Relaxed surfaces of ZrCr4N5 (C2/m)

Miller indices refer to the conventional cell with roughly a = 10.0 Å, b = 3.0 Å, c = 7.4 Å, beta = 119.5°. A slab's termination, or an adsorbate's site, needn't be the most stable one. Unless it was free, the lattice is the bulk crystal's, which may come from another functional.

A (31-2) slab (40 Cr, 50 N and 10 Zr atoms), relaxed in r2SCAN:
100
Lattice="9.504 0 0 0.0347 9.5233 0 0 0 23.6668" pbc="T T F"
Cr 4.721 0.101 7.482
Zr 0.956 1.911 7.494
Cr 3.902 2.886 7.508
N 1.946 3.88 7.491
Cr 9.491 4.863 7.482
Zr 5.725 6.673 7.494
Cr 8.671 7.647 7.508
N 6.715 8.642 7.491
N 2.896 0.961 7.589
N 8.515 2.903 7.571
Cr 6.719 3.791 7.644
N 4.765 4.741 7.568
N 7.666 5.722 7.589
N 3.78 7.665 7.571
Cr 1.984 8.552 7.644
N 9.535 9.503 7.568
Cr 7.552 0.974 7.663
N 5.758 1.951 7.667
Cr 2.817 5.735 7.663
N 1.024 6.713 7.667
Cr 0.086 0.028 9.631
N 7.664 1.069 9.614
N 0.948 1.893 9.629
Cr 4.855 4.79 9.631
N 2.93 5.831 9.614
N 5.717 6.655 9.629
Cr 2.939 0.968 9.681
Cr 5.659 1.997 9.672
N 3.882 2.884 9.748
Cr 8.532 2.924 9.691
Zr 1.924 3.864 9.666
N 6.693 3.866 9.654
Cr 7.708 5.73 9.681
Cr 0.925 6.759 9.672
N 8.651 7.646 9.748
Cr 3.797 7.685 9.691
N 1.959 8.628 9.654
Zr 6.694 8.626 9.666
N 4.727 0.093 9.794
N 9.497 4.855 9.794
N 0.081 0.048 11.796
N 2.89 1.031 11.833
Zr 7.642 1.031 11.833
Cr 1.061 1.976 11.806
Cr 3.901 2.881 11.842
N 8.626 3.004 11.766
Cr 6.649 3.943 11.825
N 4.85 4.81 11.796
Zr 2.908 5.793 11.833
N 7.66 5.793 11.833
Cr 5.83 6.738 11.806
Cr 8.67 7.643 11.842
N 3.892 7.766 11.766
Cr 1.915 8.705 11.825
Cr 4.72 0.087 11.861
N 5.7 2.015 11.871
N 1.924 3.821 11.901
Cr 9.489 4.849 11.861
N 0.965 6.776 11.871
N 6.693 8.582 11.901
N 1.054 1.97 13.873
N 6.669 3.94 13.918
N 5.823 6.731 13.873
N 1.934 8.702 13.918
Cr 0.122 0.066 13.995
N 4.833 0.17 14.038
Cr 2.842 1.095 13.985
Cr 5.695 2.035 14.036
N 3.857 2.959 14.013
Zr 8.626 2.961 14
Cr 2.018 3.901 13.975
Cr 4.891 4.827 13.995
N 0.098 4.931 14.038
Cr 7.611 5.857 13.985
Cr 0.96 6.797 14.036
Zr 3.891 7.722 14
N 8.626 7.72 14.013
Cr 6.788 8.663 13.975
N 7.621 0.994 14.052
N 2.886 5.756 14.052
N 0.022 0.112 16
Cr 7.733 1.089 16.004
Cr 3.831 3.034 16.023
N 4.792 4.873 16
Cr 2.998 5.851 16.004
Cr 8.6 7.796 16.023
N 2.884 1.102 16.078
N 5.785 2.083 16.099
N 2.035 3.922 16.096
N 7.654 5.864 16.078
N 1.05 6.845 16.099
N 6.805 8.683 16.096
Zr 4.825 0.152 16.173
Cr 1.06 1.962 16.185
N 8.604 2.945 16.175
Cr 6.648 3.939 16.158
Zr 0.09 4.913 16.173
Cr 5.829 6.724 16.185
N 3.87 7.706 16.175
Cr 1.914 8.701 16.158

A (101) slab (24 Cr, 30 N and 6 Zr atoms), relaxed in r2SCAN:
60
Lattice="3.0351 0 0 0 14.9709 0 0 0 25.7639" pbc="T T F"
Cr 0 2.966 7.391
N 1.518 1.423 7.48
N 1.518 4.438 7.473
Cr 0 14.896 7.483
Zr 0 5.981 7.602
N 1.518 7.568 7.568
N 1.518 10.469 7.639
N 1.518 13.38 7.627
Cr 0 9.023 7.693
Cr 0 11.961 7.724
Zr 1.518 1.491 9.605
Cr 1.518 10.455 9.631
Cr 1.518 13.52 9.609
Cr 1.518 4.405 9.708
N 0 6.001 9.682
Cr 1.518 7.515 9.721
N 0 8.969 9.699
N 0 11.938 9.654
N 0 14.852 9.737
N 0 3.08 9.752
Cr 0 5.944 11.723
N 1.518 7.463 11.743
N 1.518 4.498 11.764
Cr 0 9.018 11.76
N 1.518 10.381 11.822
Zr 0 11.987 11.833
N 1.518 1.505 11.876
Cr 0 2.995 11.875
N 1.518 13.571 11.898
Cr 0 14.951 11.901
Cr 1.518 1.482 13.89
N 0 2.971 13.888
Cr 1.518 4.496 13.863
N 0 5.877 13.865
Zr 1.518 7.46 13.931
N 0 9.067 13.941
Cr 1.518 10.429 14.004
N 0 11.984 14.021
Cr 1.518 13.504 14.041
N 0 14.95 13.999
N 1.518 1.397 16.013
N 1.518 4.595 16.021
Cr 0 11.932 16.042
Cr 0 0.072 16.056
N 1.518 7.509 16.11
Cr 0 8.992 16.133
N 1.518 10.478 16.065
N 1.518 13.446 16.082
Zr 0 2.987 16.16
Cr 0 5.926 16.155
Cr 1.518 7.484 18.04
N 0 6.067 18.136
N 0 8.978 18.125
Cr 1.518 10.423 18.07
N 0 11.879 18.195
Zr 1.518 13.466 18.162
N 0 0.038 18.29
N 0 3.05 18.286
Cr 1.518 4.55 18.288
Cr 1.518 1.51 18.373

A (201) slab (32 Cr, 40 N and 8 Zr atoms), relaxed in r2SCAN:
80
Lattice="3.0351 0 0 0 21.3817 0 0 0 26.8914" pbc="T T F"
N 1.518 20.367 7.679
Cr 1.518 8.347 8.018
Cr 0 19.342 7.981
N 0 7.075 8.129
N 1.518 17.707 8.208
Cr 1.518 5.607 8.501
Cr 0 16.429 8.538
N 0 4.23 8.659
N 1.518 14.93 8.695
Zr 1.518 2.715 9.024
Zr 0 13.446 9.035
N 0 1.163 9.308
N 1.518 11.881 9.252
Cr 1.518 21.196 9.447
Cr 0 10.505 9.461
N 1.518 8.979 9.811
N 0 19.629 9.872
Cr 0 7.487 10.138
Cr 1.518 18.186 10.131
N 1.518 6.07 10.496
N 0 16.735 10.503
Cr 0 4.645 10.802
Cr 1.518 15.335 10.81
N 1.518 3.154 11.06
N 0 13.844 11.076
Cr 0 1.635 11.422
Cr 1.518 12.315 11.424
N 1.518 0.325 11.7
N 0 11.02 11.715
Zr 1.518 9.44 11.941
Zr 0 20.131 11.952
N 0 7.867 12.253
N 1.518 18.554 12.293
Cr 1.518 6.524 12.494
Cr 0 17.218 12.505
N 0 4.998 12.794
N 1.518 15.687 12.792
Cr 1.518 3.526 13.077
Cr 0 14.212 13.082
N 1.518 12.792 13.44
N 0 2.096 13.451
Cr 1.518 0.676 13.809
Cr 0 11.362 13.815
N 1.518 9.89 14.097
N 0 20.583 14.1
Cr 0 8.364 14.397
Cr 1.518 19.052 14.386
N 1.518 7.021 14.639
N 0 17.715 14.598
Zr 1.518 16.139 14.939
Zr 0 5.448 14.95
N 1.518 3.868 15.176
N 0 14.563 15.191
Cr 0 2.573 15.467
Cr 1.518 13.253 15.469
N 1.518 1.044 15.815
N 0 11.735 15.832
Cr 1.518 10.243 16.089
Cr 0 20.935 16.081
N 0 8.818 16.395
N 1.518 19.534 16.388
Cr 1.518 7.401 16.753
Cr 0 18.084 16.76
N 1.518 16.641 17.019
N 0 5.909 17.08
Cr 1.518 4.382 17.431
Cr 0 15.074 17.445
N 0 3.007 17.64
N 1.518 13.725 17.583
Zr 1.518 1.442 17.856
Zr 0 12.173 17.868
N 1.518 10.658 18.233
N 0 21.339 18.196
Cr 0 9.281 18.39
Cr 1.518 19.841 18.353
N 0 18.562 18.684
N 1.518 7.814 18.762
Cr 0 6.541 18.873
Cr 1.518 16.927 18.91
N 0 15.902 19.212

A (31-1) slab (40 Cr, 50 N and 10 Zr atoms), relaxed in r2SCAN:
100
Lattice="7.941 0 0 -0.0415 10.861 0 0 0 26.1844" pbc="T T F"
Zr 3.618 5.314 7.487
N 2.02 6.554 7.698
N 5.724 1.031 7.779
Cr 4.341 2.282 8.107
Cr 0.35 7.814 8.142
N 2.675 3.726 8.197
N 6.76 9.112 8.316
Cr 5.309 10.212 8.486
Cr 0.96 4.998 8.57
N 3.185 0.902 8.767
N 7.287 6.238 8.779
Cr 5.646 7.479 8.835
Cr 1.689 2.153 8.929
N 7.898 3.417 9.137
Cr 6.156 4.608 9.137
N 4.019 8.881 9.105
Cr 2.191 10.17 9.324
Zr 6.816 1.628 9.43
N 4.465 5.808 9.379
N 0.623 0.432 9.618
Zr 2.79 7.255 9.618
N 4.95 2.94 9.843
N 0.998 8.417 9.896
Cr 3.313 4.165 10.231
Cr 7.371 9.588 10.231
N 1.584 5.432 10.427
N 5.586 10.824 10.387
Cr 3.87 1.21 10.624
Cr 7.792 6.658 10.684
N 2.205 2.56 10.883
N 6.182 7.972 10.935
Cr 0.528 3.826 11.068
Cr 4.541 9.265 11.065
N 6.767 5.095 11.328
N 2.795 10.511 11.293
Cr 1.077 0.95 11.511
Cr 5.045 6.364 11.456
N 7.385 2.093 11.781
N 3.409 7.527 11.776
Zr 5.622 3.356 11.902
Zr 1.637 8.818 11.989
N 3.828 4.663 12.114
N 7.803 10.114 12.19
Cr 6.216 0.406 12.442
Cr 2.195 5.843 12.475
N 4.455 1.67 12.64
N 0.481 7.119 12.723
Cr 2.714 2.922 12.868
Cr 6.683 8.364 12.883
N 1.066 4.232 13.093
N 5.033 9.659 13.089
Cr 3.425 0.109 13.314
Cr 7.356 5.528 13.3
N 1.685 1.36 13.541
N 5.618 6.773 13.46
Cr 7.865 2.625 13.741
Cr 3.903 8.049 13.709
N 6.236 3.778 13.993
N 2.27 9.229 14.068
Zr 4.461 5.073 14.194
Zr 0.476 10.536 14.281
N 6.696 0.938 14.401
N 2.689 6.365 14.407
Cr 5.062 2.081 14.673
Cr 1.054 7.527 14.727
N 3.302 3.38 14.885
N 7.273 8.797 14.855
Cr 1.557 4.627 15.118
Cr 5.57 10.067 15.115
N 7.858 5.92 15.248
N 3.934 0.47 15.295
Cr 6.248 7.234 15.498
Cr 2.271 1.82 15.557
N 0.513 3.068 15.795
N 4.514 8.46 15.756
Cr 6.668 4.304 15.952
Cr 2.786 9.727 15.952
N 1.19 0.091 16.341
N 5.101 5.476 16.286
N 5.517 2.6 16.564
Zr 3.309 6.637 16.565
Zr 7.265 1.404 16.753
N 1.633 8.083 16.804
Cr 3.909 3.723 16.861
Cr 7.882 9.283 17.045
N 6.141 10.475 17.045
N 2.079 5.012 17.077
Cr 4.452 0.878 17.257
Cr 0.453 6.413 17.348
N 2.953 2.128 17.413
N 6.752 7.654 17.403
Cr 5.138 8.895 17.613
Cr 0.791 3.68 17.696
N 7.279 4.78 17.869
Cr 5.75 6.078 18.04
N 3.423 10.165 17.986
Cr 1.799 0.752 18.076
N 0.415 1.999 18.405
N 4.078 7.338 18.484
Zr 2.481 8.578 18.697
